Relaxed structures from a DFT study of C on N's site next to C on Si's site in Si3N4 (P63/m); on the N site with 3 Si at 1.73 to 1.74 Å

They can include metastable forms, forms that only their symmetry keeps from distorting, and reference structures, such as a clean host or a free molecule. Many lattices were held, and may come from another functional. Learned potentials proposed many of the starting structures, and made any amorphous part.

A supercell with the defect (2 C, 95 N and 71 Si atoms, charge +3), relaxed in r2SCAN:
168
Lattice="0 -13.173 0 11.4082 -6.5865 0 -3.8027 6.5865 11.6245" pbc="T T T"
Si -0.044 -10.399 0.56
Si 5.407 -14.717 0.731
Si 10.023 -14.313 0.729
N 5.213 -12.995 0.736
N 1.45 -11.183 0.681
N 9.055 -10.918 0.732
Si 7.252 -10.547 0.729
Si 9.225 -8.999 0.726
N 4.826 -8.792 0.723
N 7.554 -8.841 0.739
N 0.033 -8.718 0.715
Si 1.643 -8.062 0.714
Si 6.203 -7.757 0.726
N 1.429 -6.359 0.726
Si 3.601 -3.912 0.734
N 1.057 -2.174 0.724
N 3.822 -2.205 0.727
Si 2.456 -1.149 0.712
N 8.657 -15.403 0.757
N 5.202 -4.623 0.754
C 9.513 -5.338 1.454
N 10.462 -17.716 1.915
Si 7.824 -15.868 2.199
N 6.241 -15.207 2.193
N 2.409 -13.377 2.165
N 9.941 -13.35 2.165
Si 5.153 -12.063 2.199
Si 2.229 -11.661 2.158
Si 9.849 -11.625 2.22
N 6.579 -11.067 2.195
N 3.806 -10.986 2.19
Si 4.01 -9.273 2.181
N 2.433 -8.555 2.171
N 10.05 -8.57 2.16
N 6.177 -6.83 2.184
Si 1.395 -5.434 2.185
Si 5.909 -5.136 2.232
N 0.019 -4.377 2.177
N 2.786 -4.411 2.184
Si 0.277 -2.665 2.186
N 7.602 -4.523 2.375
C 8.545 -5.495 2.539
N 8.631 -15.403 3.64
Si 10.003 -14.328 3.623
N 1.335 -11.236 3.593
N 8.979 -11.178 3.631
Si -0.227 -10.53 3.624
Si 7.378 -10.514 3.639
N -0.041 -8.82 3.555
N 4.81 -8.785 3.639
N 7.592 -8.785 3.604
Si 1.578 -8.119 3.616
Si 9.174 -8.117 3.582
N 1.374 -6.394 3.63
N 8.784 -6.313 3.583
N 1.03 -2.153 3.633
N 3.801 -2.202 3.632
Si 2.439 -1.142 3.63
Si 5.389 -14.712 3.652
N 5.196 -12.993 3.652
Si 6.191 -7.765 3.652
N 5.124 -4.645 3.662
Si 3.555 -3.905 3.651
N -1.376 -1.874 5.038
N -1.055 2.121 5.045
Si 5.164 -12.033 5.111
Si 2.196 -11.664 5.08
N 3.782 -10.987 5.086
N 6.572 -11.01 5.078
Si 3.993 -9.272 5.092
N 2.402 -8.577 5.068
N -1.423 -6.797 5.065
N 6.183 -6.796 5.089
Si 1.357 -5.432 5.089
Si 8.891 -5.39 5.143
Si -1.596 -5.065 5.083
Si 5.963 -5.077 5.114
N -0.018 -4.371 5.069
N 2.752 -4.405 5.096
N 7.542 -4.362 5.114
Si 7.786 -2.655 5.113
Si 0.202 -2.648 5.076
N 6.218 -1.952 5.111
N 2.396 -0.204 5.081
N 8.616 -15.345 6.544
N 1.364 -11.218 6.534
N 8.979 -11.196 6.522
Si -0.218 -10.518 6.528
Si 7.39 -10.502 6.516
N -0.014 -8.802 6.496
N 4.811 -8.77 6.539
N 7.601 -8.783 6.518
Si 1.581 -8.116 6.529
Si 9.185 -8.09 6.526
Si -1.385 -7.746 6.527
Si 6.211 -7.747 6.545
N 1.393 -6.39 6.533
N 8.965 -6.368 6.547
Si 3.568 -3.906 6.546
N 1.009 -2.158 6.526
Si 2.418 -1.15 6.539
N 5.202 -12.959 6.586
N 5.149 -4.615 6.553
N 3.794 -2.194 6.551
Si 5.38 -1.508 6.573
Si 5.198 -12.014 8.049
N 3.81 -10.982 8.038
N 6.595 -10.99 7.973
Si 4.012 -9.264 7.998
N 2.425 -8.571 7.979
N -1.392 -6.791 7.971
N 6.181 -6.783 7.993
Si 1.379 -5.44 7.987
Si -1.571 -5.066 7.96
Si 6.006 -5.058 7.988
N 0.011 -4.385 7.973
N 2.777 -4.412 8.001
N 7.594 -4.372 8.001
Si 0.216 -2.667 7.98
Si 7.803 -2.653 8.002
N -1.368 -1.95 7.969
N 6.224 -1.935 8.032
N 2.409 -0.206 7.999
Si -2.434 1.174 8.005
Si 2.218 1.515 7.996
N -1.014 2.165 7.987
Si 7.455 -10.453 9.357
N 0.014 -8.795 9.431
N 7.62 -8.738 9.425
Si 1.601 -8.12 9.433
Si -1.351 -7.74 9.422
Si 6.214 -7.723 9.443
N 1.404 -6.403 9.433
N -2.392 -4.598 9.41
N 5.185 -4.598 9.447
Si 3.592 -3.913 9.437
N 1.029 -2.172 9.438
Si -2.19 -1.492 9.426
Si 2.43 -1.155 9.446
N -2.39 0.224 9.449
Si -0.19 2.665 9.44
N -2.766 4.429 9.436
N 4.826 -8.764 9.458
N 3.814 -2.194 9.485
Si 5.399 -1.498 9.501
N 1.398 1.961 9.464
N 5.268 0.239 9.58
N 6.684 -10.911 10.821
Si -1.546 -5.078 10.847
Si 4.019 -9.245 10.91
N 2.441 -8.562 10.9
N -1.38 -6.795 10.879
N 6.139 -6.762 10.922
Si 1.371 -5.478 10.887
Si 6.055 -5.038 10.859
N 2.793 -4.481 10.884
N 0.03 -4.399 10.878
N 7.638 -4.383 10.903
Si 0.219 -2.683 10.88
N -1.356 -1.957 10.883
N 6.256 -2.022 10.926
N 2.434 -0.213 10.919
Si -2.387 1.163 10.898
Si 2.232 1.507 10.915
N -0.99 2.175 10.901
Si -3.523 3.916 10.885
Si 5.299 -11.867 10.979
N 3.832 -10.977 10.995
